Relaxed structures: Fm-3m NaI(100) on R-3m Ba2NF(10-14)

8 cells of NaI(100) on 5 of Ba2NF(10-14), with [011] along [3-2-1-1]; the film is strained by −0.7% and −1.5% in the plane and +0.7% along its normal. The learned potential PET-MAD placed the film on the substrate, for up to three pairs of terminations. DFT then relaxed up to 6 Å on each side of the interface, with the rest of the substrate held and the rest of the film rigid, and the same atoms of each slab alone.

The interface (80 Ba, 40 F, 48 I, 40 N and 48 Na atoms), relaxed in r2SCAN+rVV10:
256
Lattice="3.9768 8.0153 0 -15.9071 8.0153 0 0 0 53.76" pbc="T T F"
Ba 0.005 0.511 7.004
Ba -11.925 8.527 7.004
Ba -7.949 8.527 7.004
Ba -3.972 8.527 7.004
Ba 0.005 8.527 7.004
Ba -7.96 4.147 7.23
Ba -3.983 4.147 7.23
Ba -0.006 4.147 7.23
F -9.929 6.34 7.192
F -5.952 6.34 7.192
F -1.975 6.34 7.192
F 2.002 6.34 7.192
Ba -11.937 12.162 7.23
Ba -7.96 12.162 7.23
F -9.929 14.355 7.192
N -1.984 2.205 7.352
N -13.914 10.22 7.352
N -9.937 10.22 7.352
N -5.961 10.22 7.352
N -1.984 10.22 7.352
F 0.005 0.23 9.799
F -11.925 8.245 9.799
F -7.948 8.245 9.799
F -3.972 8.245 9.799
F 0.005 8.245 9.799
Ba -1.993 2.364 9.894
N -7.954 4.272 9.914
N -3.977 4.272 9.914
N 0 4.272 9.914
Ba -13.923 10.38 9.894
Ba -9.947 10.38 9.894
Ba -5.97 10.38 9.894
Ba -1.993 10.38 9.894
N -11.931 12.288 9.914
N -7.954 12.288 9.914
Ba -9.944 6.12 10.018
Ba -5.967 6.12 10.018
Ba -1.99 6.12 10.018
Ba 1.987 6.12 10.018
Ba -9.944 14.135 10.018
Ba -7.954 4.276 12.717
Ba -3.977 4.276 12.717
Ba 0 4.276 12.717
Ba -11.93 12.292 12.717
Ba -7.954 12.292 12.717
F -1.988 2.158 12.798
N -9.942 6.165 12.798
N -5.965 6.165 12.798
N -1.988 6.165 12.798
N 1.988 6.165 12.798
F -13.919 10.173 12.798
F -9.942 10.173 12.798
F -5.965 10.173 12.798
F -1.988 10.173 12.798
N -9.942 14.181 12.798
Ba 0 0.039 12.878
Ba -11.93 8.054 12.878
Ba -7.954 8.054 12.878
Ba -3.977 8.054 12.878
Ba 0 8.054 12.878
Ba -9.942 6.249 15.54
Ba -5.965 6.249 15.54
Ba -1.988 6.249 15.54
Ba 1.988 6.249 15.54
Ba -9.942 14.265 15.54
N 0 0.123 15.62
F -7.954 4.131 15.62
F -3.977 4.131 15.62
F 0 4.131 15.62
N -11.93 8.138 15.62
N -7.954 8.138 15.62
N -3.977 8.138 15.62
N 0 8.138 15.62
F -11.93 12.146 15.62
F -7.954 12.146 15.62
Ba -1.988 2.012 15.701
Ba -13.919 10.027 15.701
Ba -9.942 10.027 15.701
Ba -5.965 10.027 15.701
Ba -1.988 10.027 15.701
Ba 0 0.207 18.363
N -1.988 2.096 18.443
F -9.942 6.104 18.443
F -5.965 6.104 18.443
F -1.988 6.104 18.443
F 1.988 6.104 18.443
Ba -11.93 8.222 18.363
Ba -7.954 8.222 18.363
Ba -3.977 8.222 18.363
Ba 0 8.222 18.363
N -13.919 10.111 18.443
N -9.942 10.111 18.443
N -5.965 10.111 18.443
N -1.988 10.111 18.443
F -9.942 14.119 18.443
Ba -3.977 3.985 18.523
Ba 0 3.985 18.523
Ba -11.93 12 18.523
Ba -7.954 12 18.523
Ba -3.977 12 18.523
Ba -1.988 2.18 21.186
Ba -13.919 10.195 21.186
Ba -9.942 10.195 21.186
Ba -5.965 10.195 21.186
Ba -1.988 10.195 21.186
F 0 0.061 21.266
N -7.954 4.069 21.266
N -3.977 4.069 21.266
N 0 4.069 21.266
Ba -9.942 5.958 21.346
Ba -5.965 5.958 21.346
Ba -1.988 5.958 21.346
Ba 1.988 5.958 21.346
F -11.93 8.077 21.266
F -7.954 8.077 21.266
F -3.977 8.077 21.266
F 0 8.077 21.266
N -11.93 12.084 21.266
N -7.954 12.084 21.266
Ba -9.942 13.973 21.346
Ba -3.964 4.167 24.045
Ba -11.929 12.158 24.023
Ba -7.947 12.165 24.046
Ba -7.975 4.143 24.058
Ba -0.01 4.148 24.051
N -9.924 6.046 24.141
N 1.965 6.01 24.096
N -1.976 6.06 24.144
Ba -11.962 7.971 24.092
N -9.926 14.011 24.146
Ba -11.917 15.971 24.075
N -5.998 6.031 24.214
Ba -7.961 7.936 24.244
Ba 0.017 7.916 24.236
Ba -3.972 7.972 24.158
F -13.936 10.097 24.238
F -9.909 10.064 24.183
F -2.027 2.05 24.294
F -5.99 10.052 24.332
F -1.92 10.06 24.3
N 0.033 0.066 26.571
N -11.95 8.211 26.603
F -3.957 3.974 26.74
N -3.915 8.147 26.689
F -3.907 11.891 26.719
F -11.881 12.016 26.748
F -0.029 3.958 26.782
Ba -5.984 6.091 26.839
Ba 2.097 6.079 26.781
Ba -10.079 6.152 26.815
F -7.865 11.934 26.776
Ba -9.94 14.234 26.817
Ba -2.045 6.143 26.881
N -8.021 8.018 26.943
Ba -10.011 9.927 26.934
Ba -1.876 1.798 27.05
N 0.108 8.023 26.959
Ba -13.964 9.829 27.028
Ba -1.93 9.865 27.032
Ba -5.886 9.796 27.13
Na -8.428 7.82 29.341
Na 0.413 7.753 29.369
I -7.978 4.675 30.288
I 1.97 4.651 30.334
I -4.042 2.742 30.402
I -0.046 0.785 30.464
I -11.979 6.644 30.456
I -9.952 10.714 30.484
I -2.127 6.631 30.67
I -5.907 8.805 30.718
Na -5.074 5.727 30.83
Na -12.875 9.614 30.81
Na -7.019 11.782 30.838
Na -11.017 13.772 30.765
Na -0.977 3.719 30.851
Na -2.99 9.68 30.871
Na -0.084 0.682 33.762
Na -3.992 2.648 33.801
Na -8.017 4.765 33.775
Na 1.942 4.756 33.755
Na -11.932 6.728 33.756
I -8.987 7.71 33.811
I 0.949 7.708 33.794
Na -9.967 10.667 33.803
I -10.961 13.709 33.841
I -1.032 3.705 33.895
I -5.007 5.679 33.883
Na -1.997 6.729 33.88
Na -6.047 8.7 33.903
I -12.986 9.735 33.861
I -3.029 9.753 33.903
I -6.995 11.729 33.895
I -0.041 0.698 37.059
I -4.017 2.702 37.059
Na -1.035 3.704 37.059
I -7.994 4.706 37.059
I 1.948 4.706 37.059
Na -5.011 5.708 37.059
I -11.971 6.709 37.059
I -2.029 6.71 37.059
Na -8.988 7.711 37.059
Na 0.954 7.711 37.059
I -6.006 8.713 37.059
Na -12.965 9.715 37.059
Na -3.023 9.715 37.059
I -9.983 10.717 37.059
Na -7 11.719 37.059
Na -10.977 13.723 37.059
Na -0.041 0.698 40.272
Na -4.017 2.702 40.272
I -1.035 3.704 40.272
Na -7.994 4.706 40.272
Na 1.948 4.706 40.272
I -5.011 5.708 40.272
Na -11.971 6.709 40.272
Na -2.029 6.71 40.272
I -8.988 7.711 40.272
I 0.954 7.711 40.272
Na -6.006 8.713 40.272
I -12.965 9.715 40.272
I -3.023 9.715 40.272
Na -9.983 10.717 40.272
I -7 11.719 40.272
I -10.977 13.723 40.272
I -0.038 0.702 43.442
I -4.015 2.705 43.442
I -7.991 4.709 43.442
I 1.951 4.709 43.442
I -11.968 6.713 43.442
I -2.026 6.713 43.442
I -6.003 8.717 43.442
I -9.98 10.721 43.442
Na -1.025 3.711 43.509
Na -5.002 5.714 43.509
Na -8.979 7.718 43.509
Na 0.963 7.718 43.509
Na -12.955 9.722 43.509
Na -3.013 9.722 43.509
Na -6.99 11.726 43.509
Na -10.967 13.73 43.509
Na -0.035 0.703 46.551
Na -4.012 2.707 46.551
Na -7.989 4.711 46.551
Na 1.953 4.711 46.551
Na -11.966 6.715 46.551
Na -2.024 6.715 46.551
Na -6.001 8.719 46.551
Na -9.977 10.722 46.551
I -1.03 3.708 46.736
I -5.007 5.712 46.736
I -8.984 7.715 46.736
I 0.958 7.715 46.736
I -12.961 9.719 46.736
I -3.019 9.719 46.736
I -6.996 11.723 46.736
I -10.972 13.727 46.736

The strained slab of Fm-3m NaI(100) alone (48 I and 48 Na atoms), relaxed in r2SCAN+rVV10:
96
Lattice="3.9768 8.0153 0 -15.9071 8.0153 0 0 0 30.24" pbc="T T F"
I -0.044 0.706 7.056
I -4.022 2.706 7.053
I -7.998 4.716 7.058
I 1.944 4.718 7.053
I -11.975 6.716 7.054
I -2.034 6.717 7.063
I -6.009 8.72 7.067
I -9.987 10.72 7.052
Na -1.043 3.716 7.236
Na -5.012 5.714 7.235
Na -9.001 7.713 7.233
Na 0.953 7.721 7.225
Na -12.97 9.725 7.234
Na -3.029 9.721 7.238
Na -7.001 11.719 7.237
Na -10.978 13.727 7.234
Na -0.044 0.703 10.267
Na -4.021 2.706 10.266
I -1.038 3.71 10.341
Na -7.997 4.712 10.266
Na 1.943 4.712 10.264
I -5.017 5.711 10.343
Na -11.975 6.715 10.265
Na -2.034 6.716 10.271
I -8.995 7.718 10.336
I 0.951 7.717 10.338
Na -6.01 8.718 10.273
I -12.97 9.724 10.34
I -3.027 9.725 10.343
Na -9.985 10.721 10.267
I -7.004 11.728 10.342
I -10.982 13.728 10.34
I -0.047 0.702 13.512
I -4.024 2.706 13.512
Na -1.041 3.708 13.512
I -8.001 4.71 13.512
I 1.941 4.71 13.512
Na -5.018 5.711 13.512
I -11.977 6.713 13.512
I -2.035 6.713 13.512
Na -8.995 7.715 13.512
Na 0.947 7.715 13.512
I -6.012 8.717 13.512
Na -12.972 9.719 13.512
Na -3.03 9.719 13.512
I -9.989 10.721 13.512
Na -7.006 11.723 13.512
Na -10.983 13.727 13.512
Na -0.047 0.702 16.725
Na -4.024 2.706 16.725
I -1.041 3.708 16.725
Na -8.001 4.71 16.725
Na 1.941 4.71 16.725
I -5.018 5.711 16.725
Na -11.977 6.713 16.725
Na -2.035 6.713 16.725
I -8.995 7.715 16.725
I 0.947 7.715 16.725
Na -6.012 8.717 16.725
I -12.972 9.719 16.725
I -3.03 9.719 16.725
Na -9.989 10.721 16.725
I -7.006 11.723 16.725
I -10.983 13.727 16.725
I -0.044 0.705 19.894
I -4.021 2.709 19.894
I -7.998 4.713 19.894
I 1.944 4.713 19.894
I -11.975 6.717 19.894
I -2.033 6.717 19.894
I -6.009 8.721 19.894
I -9.986 10.725 19.894
Na -1.031 3.714 19.962
Na -5.008 5.718 19.962
Na -8.985 7.722 19.962
Na 0.957 7.722 19.962
Na -12.962 9.726 19.962
Na -3.02 9.726 19.962
Na -6.997 11.73 19.962
Na -10.973 13.733 19.962
Na -0.042 0.707 23.003
Na -4.019 2.711 23.003
Na -7.995 4.715 23.003
Na 1.947 4.715 23.003
Na -11.972 6.719 23.003
Na -2.03 6.719 23.003
Na -6.007 8.722 23.003
Na -9.984 10.726 23.003
I -1.037 3.712 23.188
I -5.014 5.716 23.188
I -8.99 7.719 23.188
I 0.952 7.719 23.188
I -12.967 9.723 23.188
I -3.025 9.723 23.188
I -7.002 11.727 23.188
I -10.979 13.731 23.188
